Relaxed surfaces of Hf3C2Tl2 (P-3m1)

Miller indices refer to the conventional cell with roughly a = 3.4 Å, c = 12.8 Å. A slab's termination, or an adsorbate's site, needn't be the most stable one. Unless it was free, the lattice is the bulk crystal's, which may come from another functional.

A (0001) slab (2 C, 3 Hf and 2 Tl atoms), relaxed in r2SCAN:
7
Lattice="3.3395 0 0 -1.6697 2.8921 0 0 0 24.9752" pbc="T T F"
Tl 0 0 7.407
Hf 0 1.928 9.977
C 1.67 0.964 11.107
Hf 0 0 12.488
C 0 1.928 13.869
Hf 1.67 0.964 14.998
Tl 0 0 17.568

A (01-12) slab (8 C, 12 Hf and 8 Tl atoms), relaxed in r2SCAN with the first 14 atoms held:
28
Lattice="3.3395 0 0 0 14.0786 0 0 0 24.3672" pbc="T T F"
Hf 0 11.002 10.137
Tl 1.67 8.343 10.278
C 1.67 12.418 10.556
Hf 0 0 10.865
C 1.67 1.661 11.174
Tl 1.67 5.735 11.453
Hf 0 3.076 11.594
Hf 1.67 12.191 12.773
Tl 0 9.531 12.914
C 0 13.606 13.193
Hf 1.67 1.188 13.502
C 0 2.849 13.811
Tl 0 6.924 14.09
Hf 1.67 4.264 14.23
Tl 0 7.284 7.505
Hf 1.67 9.938 7.638
C 0 11.304 7.866
Hf 1.67 12.942 8.372
C 0 0.479 8.539
Tl 0 4.541 8.587
Hf 1.67 1.874 8.96
Hf 0 13.393 15.407
C 1.67 0.709 15.828
Tl 1.67 10.726 15.78
Hf 0 2.325 15.995
C 1.67 3.962 16.501
Hf 0 5.328 16.729
Tl 1.67 7.982 16.862

A (01-13) slab (10 C, 15 Hf and 10 Tl atoms), relaxed in r2SCAN:
35
Lattice="3.3395 0 0 -1.6697 15.4928 0 0 0 25.3783" pbc="T T F"
Tl 0 3.967 7.302
Hf 0 10.827 7.888
C 1.67 12.2 7.931
C 0 0.009 8.002
Hf 1.67 1.459 8.116
Tl 1.67 8.188 8.086
Hf 0 13.893 8.142
Tl 1.67 5.667 9.607
Hf 1.67 12.297 10.229
C 1.67 1.65 10.335
Hf 0 3.11 10.445
C 0 13.804 10.371
Hf 1.67 15.46 10.386
Tl 0 9.707 10.672
Tl 0 7.342 12.187
C 0 3.308 12.642
Hf 0 13.942 12.599
Hf 1.67 1.62 12.689
C 1.67 15.424 12.736
Hf 1.67 4.79 12.779
Tl 1.67 11.39 13.192
Tl 1.67 9.025 14.707
Hf 0 0.129 14.934
C 1.67 1.589 15.044
Hf 0 3.272 14.992
C 1.67 4.928 15.008
Hf 0 6.435 15.149
Tl 0 13.065 15.771
Hf 1.67 4.839 17.236
Hf 1.67 1.78 17.263
Tl 0 10.544 17.292
C 0 3.23 17.376
C 0 6.532 17.447
Hf 1.67 7.905 17.491
Tl 1.67 14.765 18.076

A (10-10) slab (8 C, 12 Hf and 8 Tl atoms), relaxed in r2SCAN with the first 14 atoms held:
28
Lattice="3.3395 0 0 0 12.8355 0 0 0 27.5323" pbc="T T F"
Hf 1.67 2.505 11.356
C 1.67 11.448 11.356
Hf 0 0 12.32
Tl 0 4.988 12.32
Tl 0 7.848 12.32
C 1.67 1.387 13.284
Hf 1.67 10.33 13.284
Hf 0 2.505 14.248
C 0 11.448 14.248
Hf 1.67 0 15.212
Tl 1.67 4.988 15.212
Tl 1.67 7.848 15.212
C 0 1.387 16.176
Hf 0 10.33 16.176
Hf 1.67 10.498 7.693
C 0 11.601 8.431
Tl 1.67 7.846 9.098
Tl 1.67 4.902 9.361
Hf 1.67 0.015 9.609
C 0 1.375 10.423
Hf 0 10.299 10.373
C 1.67 11.46 17.11
Hf 1.67 2.537 17.16
Hf 0 12.821 17.924
Tl 0 7.934 18.171
Tl 0 4.99 18.435
C 1.67 1.235 19.101
Hf 0 2.338 19.839

A (01-11) slab (8 C, 12 Hf and 8 Tl atoms), relaxed in r2SCAN with the first 9 atoms held:
28
Lattice="3.3395 0 0 -1.6697 13.1573 0 0 0 26.5193" pbc="T T F"
C 1.67 12.228 11.411
Hf 1.67 0.636 12.046
C 0 2.201 12.682
Tl 0 8.927 13.143
Hf 1.67 3.504 13.377
Hf 1.67 11.561 13.538
Tl 0 6.137 13.771
C 0 12.863 14.232
Hf 0 1.271 14.868
Tl -0.001 8.027 7.07
Hf 1.67 10.454 7.991
Tl 0.001 5.24 8.192
C 0 11.702 8.556
Hf 0 0.014 9.391
C 1.67 1.558 9.875
Tl 1.67 8.223 10.075
Hf 0 2.863 10.513
Hf 0 10.88 10.711
Tl 1.67 5.483 11.027
C 1.67 2.81 15.483
Hf 0 4.175 16.175
Tl 1.67 9.655 16.219
Hf 0 12.222 16.371
Tl 1.669 6.84 16.739
C 0 0.343 17.045
Hf 1.67 1.884 17.517
C 0 3.366 18.382
Hf 1.67 4.621 18.806

A (02-21) slab (16 C, 24 Hf and 16 Tl atoms), relaxed in r2SCAN with the first 24 atoms held:
56
Lattice="3.3395 0 0 -1.6697 25.8335 0 0 0 28.3296" pbc="T T F"
Hf 1.67 23.776 11.811
Hf 0 13.402 12.009
Hf 1.67 3.029 12.208
Tl 0 8.446 12.568
C 0 24.994 12.644
C 1.67 14.889 12.812
Tl 0 5.604 12.888
Hf 1.67 11.021 13.248
Hf 0 0.648 13.446
Hf 0 16.108 13.645
Tl 1.67 21.525 14.005
C 0 12.24 14.081
C 1.67 2.134 14.249
Tl 1.67 18.682 14.325
Hf 0 24.099 14.685
Hf 1.67 13.726 14.883
Hf 0 3.353 15.082
Tl 1.67 8.77 15.442
C 1.67 25.318 15.518
C 0 15.213 15.686
Tl 1.67 5.928 15.762
Hf 0 11.345 16.122
Hf 1.67 0.971 16.32
Hf 1.67 16.432 16.519
Hf 1.67 10.562 7.694
C 0 11.755 8.286
Hf 0 23.617 9.137
Hf 1.67 13.118 9.312
Tl 1.67 8.085 9.384
C 1.67 24.807 9.712
Tl 1.67 5.183 9.953
C 0 14.591 9.957
Hf 0 10.681 10.37
Hf 1.67 0.358 10.742
Hf 1.67 15.781 10.77
Tl 0 21.184 10.968
C 1.67 11.95 11.222
Tl 0 18.322 11.196
C 0 1.801 11.402
Tl 0 21.849 16.799
C 1.67 12.573 16.927
C 0 2.415 17.109
Tl 0 19.016 17.451
Hf 0 14.023 17.588
Hf 1.67 24.396 17.588
Hf 1.67 3.69 17.963
Tl 0 9.185 18.372
C 0 25.616 18.369
C 1.67 15.407 18.577
Tl 0 6.281 18.936
Hf 0 1.252 19.018
Hf 0 16.58 19.279
Tl 1.67 21.783 19.647
C 1.67 2.614 20.044
Tl 1.67 18.892 20.46
Hf 0 3.805 20.638

A (03-31) slab (22 C, 33 Hf and 22 Tl atoms), relaxed in r2SCAN with the first 35 atoms held:
77
Lattice="3.3395 0 0 -1.6697 38.6151 0 0 0 28.0832" pbc="T T F"
Tl 0 18.206 11.745
Hf 1.67 2.859 11.931
C 1.67 27.488 12.015
Hf 0 13.233 12.119
C 0 37.593 12.223
Hf 1.67 23.606 12.307
Tl 0 8.259 12.493
Tl 0 5.407 12.707
Hf 0 28.675 12.893
C 1.67 14.688 12.976
Hf 0 0.433 13.08
C 0 24.793 13.184
Hf 1.67 10.807 13.268
Tl 1.67 34.075 13.454
Tl 1.67 31.222 13.668
C 1.67 1.889 13.938
Hf 0 15.875 13.854
Hf 1.67 26.249 14.042
C 0 11.994 14.146
Hf 0 36.622 14.229
Tl 1.67 21.275 14.415
Tl 1.67 18.423 14.629
Hf 0 3.076 14.815
C 0 27.705 14.899
Hf 1.67 13.449 15.003
C 1.67 37.809 15.107
Hf 0 23.823 15.191
Tl 1.67 8.476 15.376
Tl 1.67 5.623 15.591
Hf 1.67 28.891 15.777
C 0 14.905 15.86
Hf 1.67 0.65 15.964
C 1.67 25.01 16.068
Hf 0 11.023 16.152
Tl 0 34.291 16.338
Hf 1.67 10.565 7.699
Tl 1.67 21.351 8.205
C 0 11.731 8.338
Hf 0 36.393 8.63
Tl 1.67 18.423 8.93
Tl 1.67 8.026 9.305
C 1.67 37.541 9.286
Hf 1.67 13.055 9.414
Hf 0 23.55 9.545
Tl 1.67 5.102 9.761
C 0 14.497 10.115
Tl 0 33.865 10.218
C 1.67 24.704 10.287
Hf 1.67 0.25 10.374
Hf 0 10.578 10.376
Tl 0 30.992 10.801
Hf 1.67 15.684 10.949
C 0 1.665 11.083
C 1.67 11.819 11.278
Tl 0 21.066 11.269
Hf 0 26.054 11.323
Hf 1.67 36.38 11.321
Tl 0 31.441 16.706
C 0 2.063 16.804
Hf 1.67 16.121 16.761
Hf 0 26.437 16.754
C 1.67 12.218 16.998
Hf 1.67 36.826 17.093
Tl 0 21.532 17.311
Hf 1.67 3.296 17.709
Hf 0 13.635 17.71
Tl 0 18.64 17.834
C 1.67 27.799 17.833
C 0 37.978 17.96
Tl 0 8.774 18.32
Hf 0 28.966 18.463
Hf 0 0.813 18.666
Tl 0 5.849 18.776
C 1.67 14.962 18.794
Hf 0 16.113 19.451
C 1.67 2.131 19.747
Hf 0 3.303 20.382

A (30-31) slab (22 C, 33 Hf and 22 Tl atoms), relaxed in r2SCAN with the first 37 atoms held:
77
Lattice="3.3395 0 0 1.6697 38.6151 0 0 0 28.8337" pbc="T T F"
Tl 3.339 4.54 11.906
Tl 3.339 7.393 12.121
Hf 3.339 35.611 12.307
C 1.67 23.854 12.39
Hf 3.339 12.366 12.494
C 1.67 0.878 12.598
Hf 1.67 27.736 12.682
Tl 3.339 17.34 12.868
Tl 3.339 20.192 13.082
Hf 1.67 9.796 13.268
C 1.67 36.654 13.352
Hf 3.339 25.166 13.456
Hf 3.339 1.921 13.643
C 1.67 13.678 13.559
Tl 3.339 30.139 13.829
Tl 3.339 32.992 14.043
Hf 1.67 22.595 14.229
C 3.339 10.838 14.313
Hf 3.339 37.965 14.417
C 1.67 26.477 14.521
Hf 3.339 14.72 14.605
Tl 1.67 4.324 14.79
Tl 1.67 7.176 15.005
Hf 1.67 35.395 15.191
C 3.339 23.638 15.274
Hf 1.67 12.15 15.378
C 3.339 0.662 15.482
Hf 3.339 27.52 15.566
Tl 1.67 17.123 15.752
Tl 1.67 19.976 15.966
Hf 3.339 9.579 16.152
C 3.339 36.437 16.236
Hf 1.67 24.949 16.34
C 3.339 13.461 16.443
Hf 1.67 1.704 16.527
Tl 1.67 29.923 16.713
Tl 1.67 32.775 16.927
Hf 1.669 10.21 7.814
C 3.339 11.346 8.549
Hf 1.67 23.181 8.666
Tl 1.669 7.268 8.949
C 3.339 24.227 9.485
Hf 1.67 35.988 9.608
Hf 1.67 12.536 9.776
Tl 1.67 17.485 9.91
Tl 1.667 20.433 9.876
Hf 3.339 9.954 10.414
C 3.339 37.017 10.445
C 3.34 13.86 10.684
Hf 1.67 25.383 10.754
Tl 1.667 33.295 10.851
Tl 1.67 30.378 10.997
Hf 3.34 22.782 11.321
C 1.67 11.083 11.46
Hf 1.67 14.928 11.671
C 3.34 26.685 11.666
Hf 1.67 38.189 11.714
Hf 1.67 37.741 17.12
C 1.67 10.63 17.168
Hf 3.339 22.387 17.163
C 3.34 26.233 17.374
Hf 1.67 14.534 17.513
Tl 3.339 6.937 17.837
Tl 3.342 4.02 17.983
Hf 3.34 11.933 18.08
C 1.67 23.455 18.15
C 1.67 0.299 18.389
Hf 1.67 27.361 18.42
Tl 3.339 19.831 18.924
Tl 3.342 16.882 18.958
Hf 3.34 24.779 19.058
Hf 3.34 1.328 19.226
C 1.67 13.088 19.349
Tl 3.34 30.047 19.884
Hf 3.34 14.134 20.168
C 1.67 25.97 20.285
Hf 3.34 27.105 21.02

A (20-21) slab (16 C, 24 Hf and 16 Tl atoms), relaxed in r2SCAN with the first 30 atoms held:
56
Lattice="3.3395 0 0 1.6697 25.8335 0 0 0 29.4515" pbc="T T F"
Hf 3.339 22.588 11.811
Hf 1.67 14.705 11.893
Tl 3.339 7.151 12.012
C 1.67 0.623 12.247
Hf 3.339 12.107 12.57
C 1.67 23.591 12.894
Tl 3.339 17.064 13.129
Hf 1.67 9.51 13.248
Hf 3.339 1.626 13.33
Tl 3.339 19.906 13.449
C 1.67 13.378 13.684
Hf 3.339 24.862 14.007
C 3.339 10.513 14.331
Tl 1.67 3.985 14.566
Hf 1.67 22.265 14.685
Hf 3.339 14.381 14.767
Tl 1.67 6.827 14.886
C 3.339 0.299 15.121
Hf 1.67 11.784 15.444
C 3.339 23.268 15.768
Tl 1.67 16.74 16.003
Hf 3.339 9.186 16.122
Hf 1.67 1.302 16.204
Tl 1.67 19.582 16.323
C 3.339 13.054 16.557
Hf 1.67 24.538 16.881
C 1.67 10.189 17.205
Tl 3.339 3.661 17.44
Hf 1.67 14.057 17.641
Hf 3.339 21.941 17.559
Hf 1.67 10.16 7.814
C 3.339 11.265 8.598
Tl 1.67 7.177 8.835
Hf 1.67 23.055 9.151
Hf 1.67 12.405 9.873
C 3.339 24.068 10.007
Tl 1.67 17.327 10.192
Tl 1.67 20.281 10.277
Hf 3.339 9.788 10.399
C 3.339 13.682 10.842
Hf 1.67 25.193 11.31
C 1.67 10.87 11.489
Tl 3.339 4.254 11.664
Tl 3.339 6.558 17.787
C 3.339 25.775 17.963
Hf 3.339 11.453 18.142
C 1.67 22.963 18.609
Hf 3.339 1.025 19.052
Tl 3.339 16.365 19.175
Tl 3.339 19.319 19.259
C 1.67 12.577 19.445
Hf 3.339 24.24 19.578
Hf 3.339 13.591 20.301
Tl 1.67 3.636 20.616
C 1.67 25.381 20.854
Hf 1.67 0.652 21.637

A (30-32) slab (22 C, 33 Hf and 22 Tl atoms), relaxed in r2SCAN with the first 41 atoms held:
77
Lattice="3.3395 0 0 0 38.9386 0 0 0 29.0909" pbc="T T F"
C 1.67 0.37 11.892
Tl 0 6.902 11.898
Hf 1.67 14.455 12.058
Hf 0 22.336 12.267
Tl 1.67 29.889 12.426
C 0 36.421 12.433
Hf 0 11.834 12.639
C 0 26.186 12.845
Tl 1.67 32.718 12.851
Hf 0 1.332 13.011
Hf 1.67 9.213 13.22
Tl 0 16.766 13.38
C 1.67 23.298 13.386
Hf 1.67 37.65 13.592
C 1.67 13.063 13.798
Tl 0 19.595 13.805
Hf 1.67 27.148 13.964
Hf 0 35.029 14.173
Tl 1.67 3.643 14.333
C 0 10.175 14.339
Hf 0 24.527 14.545
Tl 1.67 6.472 14.758
C 0 38.879 14.752
Hf 0 14.025 14.918
Hf 1.67 21.906 15.127
Tl 0 29.459 15.286
C 1.67 35.991 15.293
Hf 1.67 11.404 15.499
C 1.67 25.756 15.705
Tl 0 32.288 15.711
Hf 1.67 0.902 15.871
Hf 0 8.784 16.08
Tl 1.67 16.337 16.24
C 0 22.869 16.246
Hf 0 37.22 16.452
C 0 12.633 16.658
Tl 1.67 19.165 16.665
Hf 0 26.718 16.824
Hf 1.67 34.599 17.033
Tl 0 3.214 17.193
C 1.67 9.746 17.199
Hf 1.67 10.061 7.816
C 0 11.14 8.64
Tl 1.67 7.045 8.719
Hf 0 35.886 8.744
Hf 1.67 22.908 9.606
Tl 0 32.864 9.634
C 1.67 36.95 9.58
Hf 1.67 12.231 9.956
Hf 0 9.596 10.382
C 0 23.875 10.515
Tl 1.67 17.211 10.569
Tl 1.67 20.131 10.644
Hf 0 38.049 10.9
C 0 13.478 10.97
Hf 1.67 35.403 11.315
Tl 0 4.021 11.445
C 1.67 10.638 11.513
Hf 1.67 24.952 11.866
Hf 1.67 24.102 17.225
Tl 0 6.094 17.645
C 1.67 38.416 17.578
Hf 1.67 13.651 17.776
C 0 35.576 18.121
Hf 0 11.005 18.191
Tl 1.67 28.923 18.447
Tl 1.67 31.843 18.522
C 0 25.179 18.576
Hf 0 0.519 18.709
Hf 1.67 36.823 19.135
C 1.67 12.104 19.51
Tl 0 16.19 19.457
Hf 1.67 26.146 19.485
Hf 0 13.169 20.347
Tl 1.67 3.071 20.372
C 0 37.914 20.451
Hf 1.67 0.055 21.275

A (10-12) slab (8 C, 12 Hf and 8 Tl atoms), relaxed in r2SCAN with the first 12 atoms held:
28
Lattice="3.3395 0 0 0 14.0786 0 0 0 28.4844" pbc="T T F"
Tl 1.67 0.983 12.336
Hf 1.67 6.646 12.773
Hf 0 9.326 12.924
Hf 1.67 12.006 13.074
Tl 1.67 3.59 13.511
C 0 7.269 14.112
C 1.67 10.195 14.373
Tl 0 13.873 14.973
Hf 0 5.457 15.41
Hf 1.67 8.138 15.561
Hf 0 10.818 15.711
Tl 0 2.402 16.148
Tl 1.67 5.799 7.805
Hf 1.67 8.921 7.808
C 0 9.739 8.897
Hf 0 7.788 10.143
Hf 1.67 10.432 10.45
Tl 0 4.743 10.657
C 1.67 8.482 11.527
C 0 11.353 11.769
C 1.67 6.11 16.715
C 0 8.981 16.958
Tl 1.67 12.721 17.828
Hf 0 7.032 18.034
Hf 1.67 9.675 18.342
C 1.67 7.724 19.587
Hf 0 8.543 20.677
Tl 0 11.665 20.68
